Relaxed structures from a DFT study of an O vacancy in amorphous Ga-Zn oxide (Ga:Zn = 1:5)

They can include metastable forms and reference structures, such as a clean host or a free molecule. Learned potentials proposed many of the starting structures, and made any amorphous part.

A periodic cell (Ga12O77Zn60, charge +2), relaxed in r2SCAN:
149
Lattice="12.4306 0 0 0 12.4306 0 0 0 12.4306" pbc="T T T"
O 4.585 3.067 0.062
Zn 4.135 4.858 0.565
Zn 1.454 7.009 0.657
O 5.547 10.358 0.816
Zn 5.862 1.761 0.881
Zn 3.04 2.188 0.915
O 9.413 6.812 0.896
Zn 0.212 1.635 1.001
Ga 8.723 8.493 1.019
O 1.001 8.873 1.038
Ga 4.021 11.338 1.019
Zn 10.061 3.08 1.137
O 10.135 9.74 1.107
Zn 9.982 11.764 1.347
O 4.246 0.72 1.504
O 11.622 0.241 1.884
O 1.567 2.723 2.008
Zn 11.817 9.281 2.04
O 3.993 7.908 2.14
O 11.167 4.342 2.237
Zn 5.534 9.044 2.282
O 4.621 4.951 2.377
Zn 10.442 6.152 2.398
O 7.513 8.678 2.382
O 8.345 11.904 2.372
Zn 0.647 4.379 2.486
O 1.708 6.034 2.464
Zn 2.394 9.058 2.476
O 3.216 10.782 2.555
O 6.347 1.978 2.803
O 9.117 2.575 2.854
Ga 3.582 6.366 3.004
Ga 8.011 1.103 3.132
O 11.306 7.751 3.233
Zn 4.713 1.005 3.344
Zn 5.555 3.721 3.489
Zn 7.728 10.502 3.635
Ga 12.123 12.313 3.614
O 12.046 10.445 3.739
O 9.061 6.022 3.815
Zn 1.962 2.277 3.898
Zn 8.566 4.149 3.924
Zn 0.521 6.959 3.895
Zn 7.998 7.599 3.926
O 1.369 0.489 4.123
Zn 11.023 2.789 4.103
O 5.745 9.963 4.108
O 1.879 8.27 4.244
Zn 3.952 10.894 4.349
O 0.514 3.53 4.389
O 3.834 2.883 4.471
Zn 10.654 9.216 4.534
O 10.909 0.891 4.597
O 7.841 0.21 4.839
O 3.98 6.327 4.799
O 6.85 4.103 4.862
O 8.785 9.294 4.887
O 4.832 0.161 5.006
Zn 0.962 9.683 5.215
O 10.035 3.939 5.366
Zn 10.254 5.884 5.379
Zn 5.596 8.739 5.537
Zn 3.831 4.559 5.589
O 12.252 6.097 5.58
O 6.94 7.362 5.58
O 2.573 10.713 5.702
Zn 9.557 0.413 5.829
Zn 2.753 7.274 5.931
Zn 1.671 0.018 5.96
Ga 6.423 0.125 5.986
Ga 0.643 4.437 5.968
Zn 4.313 1.889 6.101
Zn 6.415 5.622 6.115
O 11.692 9.298 6.232
Zn 7.642 3.18 6.475
O 2.238 5.052 6.619
Zn 8.457 8.19 6.611
O 6.148 1.829 6.8
O 2.829 1.214 7.019
O 9.047 1.915 6.998
O 9.917 6.967 6.974
Zn 11.924 7.545 7.035
O 1.72 8.32 7.137
O 4.57 8.547 7.101
O 0.154 12.26 7.122
Zn 10.401 3.275 7.174
O 4.955 4.784 7.25
Zn 11.328 10.896 7.173
O 12.421 3.339 7.346
Zn 3.09 9.803 7.315
O 6.428 11.374 7.357
O 7.731 4.894 7.514
O 9.568 11.591 7.552
Zn 0.092 1.396 8.159
Zn 8.026 10.62 8.173
Zn 3.273 4.837 8.299
Zn 9.298 5.703 8.361
O 7.673 8.741 8.38
Zn 9.546 0.879 8.594
Zn 5.692 8.254 8.588
Ga 3.155 0.548 8.658
Zn 6.46 1.873 8.696
Zn 12.215 4.765 8.738
Zn 6.259 5.05 8.809
O 12.299 6.726 8.824
O 3.537 11.079 8.828
O 10.342 4.178 8.935
Zn 1.667 7.756 8.957
Zn 5.507 11.622 9.053
O 1.587 0.971 9.519
O 4.767 1.021 9.465
O 11.12 1.426 9.537
O 2.89 6.344 9.454
O 8.03 1.263 9.701
O 3.103 3.517 9.762
O 6.147 6.724 9.809
O 6.346 3.458 9.905
Zn 7.936 7.751 10.103
O 9.579 6.641 10.178
O 6.926 11.134 10.267
Ga 1.654 2.622 10.423
O 0.427 3.963 10.413
Ga 11.403 7.229 10.42
O 1.847 9.05 10.379
O 4.846 8.964 10.425
Ga 3.343 10.04 10.45
Zn 4.662 2.773 10.574
Zn 10.847 3.177 10.623
O 11.258 9.013 10.634
Zn 4.284 7.007 10.688
Zn 1.669 5.53 10.809
Zn 7.816 2.899 11.034
Ga 7.837 0.063 11.129
Zn 11.147 0.386 11.215
Zn 1.605 12.309 11.332
Zn 9.894 9.967 11.468
O 0.17 6.523 11.649
Zn 0.447 9.603 11.639
Zn 6.3 9.798 11.602
O 12.414 11.469 11.627
O 8.068 8.89 11.715
O 9.462 11.834 11.709
O 3.224 11.327 11.765
O 9.228 3.854 11.864
Zn 9.308 5.698 11.857
O 1.729 1.701 12.02
O 3.114 6.151 12.121
O 7.323 1.4 12.255
O 11.155 2.093 12.275

A periodic cell (Ga12O77Zn60, charge +2), relaxed in HSE06:
149
Lattice="12.4306 0 0 0 12.4306 0 0 0 12.4306" pbc="T T T"
O 4.578 3.072 0.069
Zn 4.161 4.87 0.572
Zn 1.454 7.009 0.651
O 5.539 10.356 0.816
Zn 5.861 1.772 0.882
Zn 3.041 2.169 0.915
O 9.364 6.809 0.886
Zn 0.214 1.615 1.004
Ga 8.701 8.492 1.01
O 0.989 8.87 1.034
Ga 4.022 11.341 1.019
Zn 10.076 3.102 1.133
O 10.118 9.73 1.108
Zn 9.97 11.757 1.356
O 4.255 0.715 1.51
O 11.617 0.229 1.897
O 1.569 2.714 2.007
Zn 11.81 9.279 2.041
O 3.976 7.905 2.134
O 11.173 4.391 2.171
Zn 5.515 9.043 2.276
O 4.638 4.976 2.382
Zn 10.427 6.173 2.371
O 7.5 8.667 2.376
O 8.342 11.906 2.396
Zn 0.633 4.362 2.471
O 1.703 6.024 2.459
Zn 2.386 9.064 2.467
O 3.219 10.783 2.55
O 6.365 1.992 2.795
O 9.144 2.564 2.866
Ga 3.569 6.369 3
Ga 8.021 1.108 3.145
O 11.299 7.752 3.229
Zn 4.747 1.016 3.342
Zn 5.561 3.732 3.489
Zn 7.712 10.473 3.616
Ga 12.127 12.297 3.619
O 12.047 10.437 3.741
O 9.07 6.019 3.807
Zn 1.951 2.28 3.896
Zn 8.584 4.149 3.915
Zn 0.513 6.958 3.877
Zn 7.998 7.588 3.918
O 1.357 0.495 4.137
O 5.733 9.947 4.106
Zn 11.017 2.736 4.165
O 1.865 8.269 4.235
Zn 3.952 10.898 4.346
O 0.489 3.519 4.386
O 3.839 2.893 4.473
Zn 10.659 9.214 4.542
O 10.913 0.846 4.623
O 3.961 6.336 4.79
O 7.838 0.249 4.853
O 6.868 4.099 4.853
O 8.785 9.285 4.877
O 4.849 0.161 4.998
Zn 0.963 9.675 5.225
O 10.033 3.931 5.376
Zn 10.263 5.872 5.364
Zn 5.599 8.708 5.527
Zn 3.825 4.578 5.592
O 12.258 6.09 5.571
O 6.946 7.346 5.574
O 2.574 10.713 5.698
Zn 9.546 0.395 5.848
Zn 2.731 7.284 5.912
Zn 1.675 0.015 5.969
Ga 6.425 0.145 5.994
Ga 0.634 4.428 5.961
Zn 4.315 1.883 6.089
Zn 6.439 5.603 6.117
O 11.69 9.296 6.243
Zn 7.65 3.173 6.47
O 2.226 5.027 6.616
Zn 8.459 8.178 6.601
O 6.145 1.84 6.807
O 2.844 1.207 7.021
O 9.057 1.913 7.007
O 9.915 6.952 6.96
Zn 11.911 7.533 7.028
O 1.731 8.331 7.138
O 4.589 8.576 7.102
O 0.175 12.244 7.149
Zn 10.401 3.275 7.191
O 4.953 4.801 7.248
Zn 11.348 10.885 7.213
O 12.415 3.339 7.341
Zn 3.102 9.813 7.309
O 6.44 11.41 7.372
O 7.735 4.883 7.524
O 9.582 11.582 7.566
Zn 0.098 1.384 8.174
Zn 8.023 10.627 8.168
Zn 3.268 4.843 8.296
Zn 9.304 5.702 8.36
O 7.684 8.747 8.369
Zn 9.54 0.876 8.602
Zn 5.7 8.261 8.588
Ga 3.163 0.552 8.659
Zn 6.454 1.88 8.707
Zn 12.218 4.76 8.743
Zn 6.259 5.05 8.81
O 12.293 6.728 8.819
O 3.542 11.09 8.836
O 10.35 4.185 8.94
Zn 1.659 7.758 8.952
Zn 5.507 11.633 9.063
O 2.885 6.35 9.45
O 1.605 0.989 9.522
O 4.764 1.03 9.469
O 11.118 1.425 9.538
O 8.025 1.256 9.705
O 3.102 3.53 9.773
O 6.149 6.73 9.804
O 6.345 3.464 9.913
Zn 7.937 7.759 10.096
O 9.579 6.647 10.179
O 6.915 11.143 10.284
Ga 1.663 2.628 10.432
O 0.437 3.963 10.413
Ga 11.403 7.237 10.411
O 4.838 8.967 10.425
O 1.847 9.068 10.36
Ga 3.343 10.046 10.449
Zn 4.662 2.786 10.578
Zn 10.861 3.172 10.629
O 11.249 9.016 10.628
Zn 4.278 7.013 10.681
Zn 1.676 5.535 10.811
Zn 7.813 2.89 11.04
Ga 7.836 0.063 11.133
Zn 11.143 0.387 11.221
Zn 1.613 12.313 11.322
Zn 9.889 9.965 11.48
O 0.173 6.535 11.632
Zn 0.446 9.609 11.624
Zn 6.289 9.8 11.602
O 12.423 11.477 11.618
O 8.059 8.893 11.71
O 9.458 11.836 11.712
Zn 9.296 5.694 11.847
O 3.223 11.322 11.768
O 9.229 3.851 11.854
O 1.732 1.7 12.018
O 3.125 6.147 12.118
O 7.309 1.394 12.249
O 11.161 2.088 12.283

A periodic cell (Ga12O77Zn60, charge +2), relaxed in r2SCAN:
149
Lattice="12.4306 0 0 0 12.4306 0 0 0 12.4306" pbc="T T T"
O 4.651 3.015 0.076
Zn 4.314 4.839 0.591
O 5.556 10.326 0.786
Zn 5.904 1.711 0.877
Zn 3.088 2.185 0.932
O 9.261 6.695 0.885
Zn 0.257 1.601 0.995
Zn 0.623 7.075 1.047
Ga 8.693 8.422 1.003
Ga 4.011 11.285 0.982
Zn 10.044 2.97 1.129
O 0.935 9.027 1.053
O 10.068 9.703 1.148
Zn 9.942 11.747 1.374
O 4.274 0.662 1.456
O 11.621 0.2 1.871
O 1.609 2.646 2.048
O 3.957 7.902 2.095
Zn 11.745 9.346 2.12
Zn 5.502 8.994 2.222
O 11.213 4.147 2.296
Zn 10.411 5.951 2.268
O 4.681 4.937 2.427
O 7.487 8.623 2.373
Zn 2.367 9.043 2.424
O 8.308 11.858 2.426
Zn 0.716 4.32 2.504
O 1.739 5.971 2.483
O 3.236 10.764 2.548
O 11.692 7.376 2.559
O 6.316 1.903 2.823
O 9.061 2.552 2.816
Ga 3.582 6.353 2.941
Ga 7.999 1.077 3.17
Zn 4.771 0.768 3.275
Zn 5.549 3.629 3.526
Zn 7.596 10.411 3.576
Ga 12.136 12.36 3.61
O 9.152 6.016 3.786
O 11.933 10.471 3.795
Zn 8.605 4.13 3.913
Zn 0.531 6.912 3.927
Zn 8.025 7.547 3.893
Zn 2.029 2.286 3.955
O 1.381 0.498 4.128
Zn 11.085 2.849 4.059
O 5.674 9.807 4.094
O 1.813 8.297 4.229
O 0.591 3.564 4.436
Zn 3.961 10.797 4.366
O 10.926 0.947 4.575
O 3.833 3.009 4.553
O 4.063 6.521 4.755
Zn 10.485 9.765 4.8
O 7.878 0.281 4.902
O 6.907 4.042 4.854
O 8.717 9.302 4.887
O 4.856 0.125 5.003
Zn 5.34 8.295 5.283
O 10.072 3.935 5.371
Zn 10.245 5.874 5.406
Zn 0.962 9.625 5.351
O 6.968 7.277 5.526
Zn 3.903 4.712 5.573
O 12.23 6.153 5.6
O 2.57 10.717 5.699
Zn 9.61 0.475 5.85
Zn 1.714 0.03 5.963
Ga 6.436 0.131 6.01
Ga 0.696 4.515 5.983
Zn 2.689 7.28 5.957
Zn 4.357 1.932 6.076
Zn 6.526 5.541 6.125
O 11.639 9.405 6.332
Zn 7.709 3.128 6.467
O 2.282 5.239 6.568
Zn 8.377 8.187 6.602
O 6.173 1.841 6.813
O 2.887 1.222 6.997
O 9.142 1.95 7.04
O 9.878 6.993 6.963
O 4.507 8.47 7.02
Zn 11.843 7.601 7.06
O 1.649 8.411 7.109
O 0.195 12.35 7.135
Zn 10.485 3.323 7.197
O 4.985 4.844 7.245
Zn 3.146 9.827 7.303
O 0.084 3.433 7.382
Zn 11.405 10.992 7.361
O 6.451 11.414 7.399
O 7.792 4.839 7.528
O 9.599 11.619 7.588
Zn 0.163 1.484 8.179
Zn 8.045 10.653 8.188
Zn 3.291 4.915 8.302
Zn 9.331 5.704 8.365
O 7.657 8.776 8.35
Zn 5.681 8.267 8.48
Zn 9.585 0.91 8.632
Ga 3.203 0.598 8.653
Zn 6.474 1.867 8.713
Zn 12.302 4.833 8.808
Zn 6.296 5.031 8.8
O 12.272 6.795 8.839
O 3.557 11.107 8.805
Zn 1.641 7.809 8.927
O 10.426 4.225 8.958
Zn 5.52 11.618 9.089
O 2.832 6.398 9.438
O 1.639 1.042 9.514
O 4.808 1.018 9.496
O 11.169 1.47 9.541
O 3.188 3.471 9.628
O 8.049 1.254 9.717
O 6.188 6.744 9.712
O 6.39 3.463 9.919
Zn 7.916 7.776 10.06
O 9.564 6.674 10.158
O 4.861 8.975 10.341
O 1.808 9.119 10.322
O 6.966 11.128 10.276
Ga 1.735 2.706 10.424
Ga 11.377 7.275 10.427
Ga 3.343 10.033 10.408
O 0.522 4.057 10.477
Zn 4.692 2.806 10.585
Zn 10.93 3.208 10.645
Zn 4.37 6.968 10.613
O 11.255 9.054 10.662
Zn 7.854 2.878 11.04
Zn 1.742 5.702 11.009
Ga 7.867 0.053 11.145
Zn 11.168 0.399 11.209
Zn 1.662 12.369 11.287
Zn 9.866 9.959 11.504
Zn 0.471 9.666 11.648
Zn 6.289 9.773 11.561
O 0.04 11.531 11.585
O 0.085 6.538 11.707
O 8.065 8.869 11.704
O 3.237 11.314 11.729
O 9.493 11.836 11.741
Zn 9.258 5.669 11.774
O 9.278 3.825 11.853
O 1.788 1.753 12.008
O 3.404 6.026 11.985
O 7.404 1.387 12.295
O 11.207 2.085 12.277

A periodic cell (Ga12O77Zn60, charge +2), relaxed in r2SCAN:
149
Lattice="12.4306 0 0 0 12.4306 0 0 0 12.4306" pbc="T T T"
O 4.643 2.989 0.054
Zn 4.301 4.812 0.548
O 5.555 10.335 0.797
Zn 5.893 1.69 0.877
Zn 3.076 2.179 0.922
O 9.247 6.697 0.883
Zn 0.243 1.596 0.984
Zn 0.622 7.056 1.034
Ga 8.69 8.428 1.004
O 0.936 9.008 1.031
Ga 4.012 11.298 0.995
Zn 10.039 2.979 1.119
O 10.075 9.7 1.134
Zn 9.959 11.748 1.343
O 4.259 0.671 1.488
O 11.628 0.192 1.865
O 1.594 2.639 2.035
O 3.982 7.89 2.122
Zn 11.752 9.335 2.106
Zn 5.509 9.004 2.244
O 11.202 4.155 2.281
Zn 10.402 5.958 2.266
O 4.68 4.917 2.378
O 7.496 8.648 2.382
Zn 2.374 9.012 2.401
O 8.329 11.884 2.387
Zn 0.705 4.314 2.493
O 1.732 5.96 2.451
O 3.211 10.745 2.532
O 11.693 7.371 2.556
O 6.328 1.926 2.813
O 9.068 2.565 2.822
Ga 3.584 6.321 2.929
Ga 8.001 1.087 3.151
Zn 4.729 0.9 3.319
Zn 5.561 3.665 3.502
Zn 7.641 10.462 3.562
Ga 12.126 12.342 3.606
O 9.142 6.03 3.787
O 11.935 10.454 3.787
Zn 1.998 2.256 3.935
Zn 8.588 4.144 3.914
Zn 0.543 6.892 3.913
Zn 8.022 7.565 3.899
Zn 11.059 2.837 4.041
O 1.374 0.466 4.127
O 5.713 9.925 4.076
O 1.821 8.283 4.208
Zn 3.928 10.859 4.327
O 0.572 3.54 4.421
O 3.841 2.914 4.501
O 10.915 0.933 4.57
O 3.991 6.361 4.741
O 6.884 4.084 4.848
Zn 10.499 9.745 4.804
O 7.869 0.244 4.868
O 8.722 9.314 4.897
O 4.839 0.134 5.008
Zn 0.975 9.607 5.329
O 10.057 3.932 5.359
Zn 10.249 5.869 5.395
Zn 5.536 8.627 5.445
O 6.953 7.327 5.535
Zn 3.84 4.606 5.57
O 12.233 6.131 5.583
O 2.573 10.708 5.697
Zn 9.589 0.471 5.838
Zn 2.746 7.264 5.905
Zn 1.699 0.013 5.967
Ga 6.432 0.119 5.987
Ga 0.673 4.479 5.976
Zn 4.344 1.904 6.094
Zn 6.431 5.592 6.099
O 11.665 9.385 6.331
Zn 7.677 3.168 6.463
O 2.254 5.154 6.599
Zn 8.407 8.17 6.617
O 6.174 1.831 6.794
O 2.858 1.221 7.003
O 9.097 1.948 7.021
O 9.898 6.98 6.961
Zn 11.868 7.574 7.043
O 4.55 8.512 7.048
O 1.699 8.359 7.08
O 0.186 12.327 7.14
Zn 10.454 3.309 7.184
O 4.961 4.811 7.234
Zn 3.127 9.818 7.308
O 0.042 3.399 7.37
Zn 11.394 10.97 7.357
O 6.443 11.38 7.364
O 7.759 4.885 7.496
O 9.591 11.613 7.574
Zn 0.152 1.471 8.17
Zn 8.041 10.647 8.187
Zn 3.272 4.886 8.304
Zn 9.31 5.696 8.356
O 7.667 8.766 8.358
Zn 5.687 8.269 8.535
Zn 9.574 0.91 8.611
Ga 3.187 0.587 8.654
Zn 6.478 1.864 8.693
Zn 12.284 4.811 8.791
Zn 6.275 5.029 8.783
O 12.281 6.776 8.827
O 3.551 11.098 8.805
O 10.401 4.214 8.947
Zn 1.656 7.786 8.911
Zn 5.517 11.609 9.059
O 2.842 6.382 9.44
O 1.624 1.023 9.516
O 4.807 1.008 9.467
O 11.154 1.462 9.529
O 3.175 3.454 9.641
O 8.043 1.247 9.704
O 6.183 6.731 9.732
O 6.385 3.457 9.898
Zn 7.919 7.766 10.072
O 9.562 6.663 10.152
O 1.805 9.116 10.295
O 6.955 11.12 10.258
Ga 1.718 2.69 10.423
Ga 11.375 7.263 10.407
O 4.855 8.968 10.363
Ga 3.339 10.031 10.415
O 0.505 4.042 10.463
Zn 4.693 2.78 10.566
Zn 10.912 3.198 10.634
Zn 4.361 6.957 10.629
O 11.249 9.043 10.635
Zn 7.839 2.873 11.032
Zn 1.728 5.689 10.997
Ga 7.859 0.045 11.129
Zn 11.163 0.389 11.189
Zn 1.649 12.351 11.293
Zn 9.868 9.948 11.49
Zn 0.465 9.647 11.629
Zn 6.285 9.782 11.572
O 0.025 11.513 11.578
O 0.072 6.527 11.693
O 8.058 8.872 11.704
O 3.237 11.314 11.735
O 9.486 11.825 11.717
O 9.264 3.822 11.845
Zn 9.254 5.667 11.776
O 1.771 1.738 12.006
O 3.373 6.033 11.998
O 7.383 1.377 12.276
O 11.189 2.073 12.268

A periodic cell (Ga12O77Zn60, charge +2), relaxed in HSE06:
149
Lattice="12.4306 0 0 0 12.4306 0 0 0 12.4306" pbc="T T T"
O 4.639 3.01 0.072
Zn 4.346 4.84 0.589
O 5.543 10.315 0.783
Zn 5.895 1.714 0.868
Zn 3.081 2.159 0.918
O 9.231 6.679 0.875
Zn 0.25 1.579 0.987
Zn 0.612 7.082 1.032
Ga 8.672 8.405 0.991
O 0.921 9.028 1.043
Ga 4.007 11.279 0.976
Zn 10.039 2.977 1.115
O 10.044 9.685 1.145
O 4.274 0.649 1.449
Zn 9.921 11.732 1.375
O 11.611 0.179 1.867
O 1.604 2.632 2.037
O 3.936 7.89 2.084
Zn 11.735 9.343 2.11
Zn 5.479 8.984 2.214
O 11.205 4.147 2.284
Zn 10.398 5.952 2.255
O 4.687 4.95 2.426
O 7.471 8.598 2.359
Zn 2.357 9.043 2.414
O 8.296 11.854 2.444
Zn 0.712 4.303 2.488
O 1.729 5.959 2.472
O 11.682 7.37 2.538
O 3.238 10.758 2.539
O 6.316 1.905 2.808
O 9.049 2.548 2.8
Ga 3.568 6.348 2.933
Ga 7.995 1.079 3.168
Zn 4.794 0.762 3.261
Zn 5.542 3.628 3.522
Zn 7.586 10.374 3.555
Ga 12.126 12.347 3.603
O 9.149 6.009 3.775
O 11.91 10.464 3.789
Zn 2.011 2.281 3.944
Zn 8.604 4.124 3.901
Zn 0.522 6.905 3.901
Zn 8.009 7.529 3.882
O 1.363 0.494 4.128
Zn 11.085 2.847 4.053
O 5.662 9.783 4.084
O 1.795 8.29 4.222
O 0.589 3.567 4.428
Zn 3.959 10.792 4.36
O 10.925 0.944 4.562
O 3.83 3.009 4.551
O 4.044 6.516 4.742
O 6.908 4.036 4.844
Zn 10.486 9.744 4.817
O 7.876 0.325 4.907
O 8.714 9.286 4.872
O 4.873 0.116 4.988
Zn 5.335 8.276 5.285
O 10.066 3.927 5.364
Zn 10.243 5.862 5.39
Zn 0.965 9.613 5.36
O 6.962 7.259 5.517
Zn 3.885 4.716 5.573
O 12.225 6.149 5.583
O 2.568 10.714 5.692
Zn 9.611 0.494 5.845
Zn 2.666 7.274 5.942
Zn 1.708 0.023 5.96
Ga 6.439 0.145 6.008
Ga 0.685 4.514 5.973
Zn 4.354 1.917 6.059
Zn 6.528 5.523 6.119
O 11.639 9.399 6.342
Zn 7.706 3.123 6.46
O 2.265 5.237 6.562
Zn 8.367 8.167 6.587
O 6.167 1.845 6.814
O 9.869 6.976 6.947
O 2.896 1.204 6.99
O 9.146 1.955 7.043
O 4.521 8.488 7.019
Zn 11.826 7.586 7.053
O 1.659 8.414 7.108
O 0.191 12.34 7.134
Zn 10.487 3.323 7.193
O 4.974 4.853 7.238
Zn 3.152 9.828 7.293
O 0.079 3.437 7.37
Zn 11.413 10.978 7.388
O 6.458 11.437 7.398
O 7.787 4.832 7.527
O 9.608 11.613 7.581
Zn 0.162 1.467 8.184
Zn 8.044 10.653 8.159
Zn 3.281 4.916 8.297
O 7.664 8.778 8.334
Zn 9.33 5.698 8.36
Zn 5.686 8.268 8.48
Ga 3.206 0.594 8.645
Zn 9.575 0.905 8.625
Zn 6.464 1.865 8.717
Zn 12.298 4.825 8.81
Zn 6.29 5.026 8.792
O 12.261 6.794 8.832
O 3.558 11.108 8.807
Zn 1.631 7.804 8.921
O 10.428 4.226 8.951
Zn 5.52 11.62 9.087
O 2.824 6.398 9.433
O 1.65 1.047 9.505
O 4.801 1.018 9.489
O 11.161 1.462 9.534
O 3.18 3.472 9.627
O 8.041 1.24 9.712
O 6.188 6.743 9.703
O 6.385 3.463 9.917
Zn 7.915 7.777 10.047
O 9.56 6.671 10.156
O 4.85 8.972 10.339
O 1.804 9.128 10.302
O 6.947 11.129 10.289
Ga 1.735 2.703 10.42
Ga 11.372 7.274 10.417
Ga 3.34 10.031 10.402
O 0.525 4.049 10.471
Zn 4.687 2.812 10.578
Zn 10.935 3.197 10.639
Zn 4.365 6.97 10.606
O 11.24 9.048 10.655
Zn 7.845 2.86 11.037
Zn 1.748 5.701 11.008
Ga 7.861 0.046 11.14
Zn 11.158 0.394 11.21
Zn 1.665 12.365 11.27
Zn 9.854 9.947 11.513
Zn 0.466 9.669 11.627
Zn 6.278 9.768 11.56
O 0.042 11.534 11.563
O 0.081 6.538 11.69
O 8.052 8.857 11.698
O 3.23 11.301 11.728
O 9.483 11.829 11.736
O 9.272 3.817 11.835
Zn 9.24 5.66 11.763
O 1.783 1.745 11.996
O 3.42 6.004 11.971
O 7.386 1.373 12.281
O 11.204 2.078 12.276

A periodic cell (Ga12O77Zn60, charge +2), relaxed in r2SCAN:
149
Lattice="12.4306 0 0 0 12.4306 0 0 0 12.4306" pbc="T T T"
O 7.004 6.136 0.012
O 4.775 3.183 0.25
O 11.001 1.43 0.449
O 9.746 6.867 0.636
Zn 5.409 5.106 0.718
Ga 8.004 7.558 0.651
Zn 5.901 1.685 0.801
Zn 3.176 2.427 0.997
O 0.789 9.085 1.039
O 5.547 10.491 1.031
Ga 3.948 11.34 1.012
Zn 10.039 3.003 1.108
Zn 11.333 8.415 1.112
Zn 0.353 1.562 1.209
Zn 0.877 10.966 1.445
Zn 10.329 12.126 1.436
O 4.232 0.699 1.464
O 10.136 9.985 1.466
O 3.928 7.741 1.876
O 7.394 8.472 2.131
O 1.688 2.603 2.18
O 11.297 4.164 2.207
Zn 10.469 5.921 2.229
O 12.223 12.291 2.215
Zn 2.313 8.74 2.276
Zn 5.399 8.973 2.255
O 2.751 10.774 2.323
O 8.595 12.057 2.301
O 4.942 5.013 2.511
Zn 0.783 4.298 2.582
Zn 8.49 10.175 2.695
O 6.341 1.876 2.774
O 9.084 2.619 2.811
O 1.842 5.841 2.761
Ga 3.644 6.249 2.92
O 11.417 7.572 2.931
Zn 4.869 0.694 3.244
Ga 8.04 1.126 3.161
Zn 5.553 3.547 3.542
O 9.059 5.957 3.579
Zn 0.609 6.942 3.811
Zn 8.001 7.54 3.754
Zn 10.847 9.223 3.837
Zn 8.54 4.121 3.914
Zn 11.072 2.889 4.014
O 5.119 9.708 4.014
Zn 2.058 2.281 4.106
Ga 12.293 12.299 4.096
O 1.858 8.387 4.18
Zn 3.598 10.826 4.245
O 9.012 9.171 4.415
O 1.553 0.48 4.479
O 10.928 1.003 4.503
O 0.554 3.49 4.508
O 3.846 3.116 4.58
O 4.069 6.509 4.719
O 11.985 10.533 4.654
O 7.867 0.524 4.934
O 6.873 4.02 4.888
O 4.805 0.183 5.007
Zn 10.316 5.938 5.138
Zn 5.238 8.213 5.146
O 10.08 4.012 5.286
O 6.98 7.391 5.412
Zn 1.094 9.683 5.436
O 12.261 6.143 5.495
Zn 3.935 4.781 5.621
Zn 9.658 0.526 5.831
Zn 2.601 7.331 5.848
O 2.632 10.806 5.919
Ga 6.41 0.222 5.992
Zn 4.347 1.935 6.013
Ga 0.654 4.524 6.004
Zn 6.632 5.63 6.004
Zn 8.538 8.377 6.287
Zn 1.796 0.083 6.374
Zn 7.682 3.065 6.446
O 2.256 5.238 6.577
O 9.944 7.039 6.699
O 4.202 8.267 6.809
O 6.106 1.91 6.904
O 1.238 8.338 6.918
O 9.195 2.039 7.036
Zn 11.82 7.612 7.021
O 2.818 1.61 7.079
Zn 10.44 3.486 7.127
O 4.971 5.183 7.334
Zn 3.584 9.968 7.305
O 0.098 12.364 7.272
O 7.828 4.859 7.377
O 6.361 11.512 7.39
O 0.034 3.525 7.491
O 9.642 11.791 7.468
Zn 11.406 10.937 7.717
Zn 8.073 10.803 7.839
O 8.024 8.98 8.017
Zn 0.047 1.571 8.232
Zn 9.29 5.877 8.155
Zn 4.844 7.164 8.186
Zn 3.106 4.941 8.305
O 11.241 9.185 8.303
Zn 9.5 0.968 8.624
Zn 6.476 4.977 8.726
Ga 3.213 1.661 8.825
Zn 1.578 7.832 8.751
Zn 6.325 1.947 8.862
O 10.277 4.361 8.887
Zn 12.178 4.928 8.98
O 12.29 6.828 8.989
O 3.758 10.683 9.015
O 3.115 6.687 9.122
Zn 5.415 11.701 9.116
O 6.367 6.851 9.328
O 4.737 1.062 9.532
O 1.556 1.249 9.586
O 3.031 3.46 9.637
O 7.983 1.357 9.73
O 11.083 1.434 9.685
Ga 10.99 8.014 9.695
Zn 7.854 8.136 9.673
O 9.454 6.916 9.892
O 6.306 3.608 10.032
Zn 10.703 3.19 10.461
O 6.706 11.258 10.499
O 0.114 3.981 10.644
O 1.98 8.692 10.561
Ga 3.484 9.832 10.587
Ga 1.475 2.853 10.652
Zn 4.551 3.853 10.868
Ga 7.869 0.091 11.132
Zn 7.797 2.941 11.119
Zn 5.76 6.92 11.147
Zn 3.131 7.097 11.051
O 4.781 8.656 11.143
Zn 1.832 0.053 11.176
Zn 11.207 0.245 11.247
O 11.181 8.806 11.345
Zn 9.371 5.754 11.474
Zn 0.539 9.584 11.53
O 9.498 11.727 11.463
O 4.261 5.692 11.62
O 7.922 8.79 11.631
O 9.399 3.856 11.787
Zn 6.248 9.902 11.785
O 3.166 11.216 11.771
O 0.278 11.517 11.788
Zn 9.596 9.881 11.94
O 1.796 1.818 12.13
O 7.505 1.432 12.345
